Relaxed point defects in Bi12SnO20 (I23)

Each is one defect in a periodic cell, named by the atoms that it adds and removes. Nearby atoms may have rearranged, and its site needn't be the most stable one. Unless it was free, the lattice is the bulk crystal's, which may come from another functional.

V in place of one Sn atom (Bi48O80Sn3V, charge +1), relaxed in r2SCAN:
132
Lattice="-10.2597 -10.2597 0 -10.2597 0 -10.2597 0 -10.2597 -10.2597" pbc="T T T"
O -18.489 -18.489 -18.488
O -12.291 -12.292 -18.487
Bi -10.469 -12.09 -17.206
Bi -10.05 -8.432 -17.209
O -7.685 -10.357 -16.753
O -12.835 -10.163 -16.753
O -16.528 -16.529 -16.528
O -14.25 -14.251 -16.528
O -11.625 -12.802 -15.484
O -8.895 -7.719 -15.486
Sn -15.389 -15.39 -15.39
O -8.919 -12.782 -15.293
O -11.601 -7.737 -15.293
Bi -13.589 -12.104 -15.235
Bi -6.931 -8.417 -15.235
O -14.251 -16.527 -14.252
O -16.527 -14.252 -14.252
O -12.85 -10.376 -14.027
O -7.668 -10.145 -14.027
Bi -12.102 -15.236 -13.589
Bi -8.417 -5.283 -13.588
Bi -10.11 -12.068 -13.537
Bi -10.41 -8.451 -13.538
O -7.069 -7.068 -13.45
O -13.451 -13.452 -13.45
O -10.146 -6.491 -12.85
O -10.163 -16.754 -12.833
O -10.374 -14.028 -12.849
O -15.488 -11.626 -12.802
O -5.226 -11.6 -12.783
O -15.292 -8.92 -12.783
O -5.032 -8.894 -12.801
O -10.356 -3.765 -12.832
O -12.292 -18.487 -12.291
O -18.487 -12.292 -12.291
O -8.317 -12.204 -12.202
O -12.203 -8.317 -12.202
Bi -15.238 -13.59 -12.103
Bi -17.209 -10.47 -12.088
Bi -6.982 -10.411 -12.068
Bi -13.537 -10.109 -12.068
Bi -3.31 -10.048 -12.088
Bi -5.282 -6.93 -12.102
O -12.802 -15.487 -11.626
O -7.736 -15.292 -11.6
O -12.784 -5.227 -11.6
O -7.718 -5.032 -11.626
O -11.398 -11.398 -11.398
O -9.12 -9.121 -11.398
Bi -12.089 -17.209 -10.47
Bi -8.431 -3.31 -10.47
Bi -8.451 -13.538 -10.409
O -14.03 -12.852 -10.374
O -3.767 -12.836 -10.355
O -16.752 -7.684 -10.356
O -6.489 -7.668 -10.374
Bi -12.069 -6.981 -10.409
Sn -10.259 -10.26 -10.26
V -10.259 0 -10.259
O -16.754 -12.835 -10.163
O -3.766 -7.684 -10.164
Bi -12.071 -13.538 -10.109
O -6.492 -12.852 -10.145
O -14.028 -7.667 -10.145
Bi -8.449 -6.982 -10.109
Bi -8.43 -17.21 -10.049
Bi -12.09 -3.311 -10.048
O -1 -9.264 -9.261
O -9.258 -0.994 -9.258
O -9.121 -11.398 -9.122
O -11.397 -9.122 -9.122
O -7.716 -15.488 -8.892
O -12.784 -15.294 -8.918
O -7.735 -5.227 -8.918
O -12.803 -5.034 -8.892
Bi -5.283 -13.59 -8.416
Bi -3.311 -10.472 -8.429
Bi -13.539 -10.41 -8.448
Bi -6.981 -10.111 -8.449
Bi -17.209 -10.05 -8.43
Bi -4.97 -6.955 -8.417
Bi -15.237 -6.929 -8.416
Bi -5.291 -3.305 -8.417
O -12.203 -12.203 -8.316
O -8.317 -8.318 -8.316
O -10.357 -16.755 -7.685
O -10.144 -14.029 -7.667
O -15.294 -11.601 -7.734
O -5.035 -11.627 -7.715
O -15.485 -8.893 -7.715
O -5.226 -8.918 -7.734
O -10.376 -6.492 -7.668
O -10.163 -3.766 -7.684
O -7.068 -13.451 -7.068
O -13.452 -7.069 -7.068
O -3.175 -7.086 -7.085
O -7.085 -3.175 -7.084
Bi -10.409 -12.07 -6.98
Bi -10.111 -8.451 -6.982
Bi -1.843 -5.292 -6.955
Bi -8.416 -4.969 -6.955
Bi -8.416 -15.237 -6.929
Bi -12.103 -5.285 -6.929
O -7.668 -10.375 -6.49
O -12.852 -10.144 -6.49
O -6.27 -6.27 -6.27
O -3.988 -3.99 -6.27
Bi -6.93 -12.103 -5.282
Bi -13.591 -8.416 -5.283
Bi -3.305 -8.417 -5.291
Bi -6.955 -1.843 -5.29
O -11.598 -12.784 -5.224
O -8.921 -7.736 -5.226
Sn -5.129 -5.13 -5.13
O -8.893 -12.801 -5.032
Bi -6.958 -8.417 -4.969
O -11.627 -7.718 -5.033
Bi -3.302 -1.843 -4.968
O -3.989 -6.27 -3.991
O -6.269 -3.99 -3.99
O -12.834 -10.358 -3.764
O -7.686 -10.163 -3.764
Bi -10.049 -12.087 -3.308
Bi -10.471 -8.431 -3.31
Bi -8.418 -5.29 -3.303
Bi -1.842 -4.969 -3.303
O -7.085 -7.084 -3.175
O -3.175 -3.176 -3.174
Bi -5.289 -6.956 -1.842
Bi -4.97 -3.305 -1.842
O -9.262 -9.259 -0.997
O -0.994 -1.003 -0.997
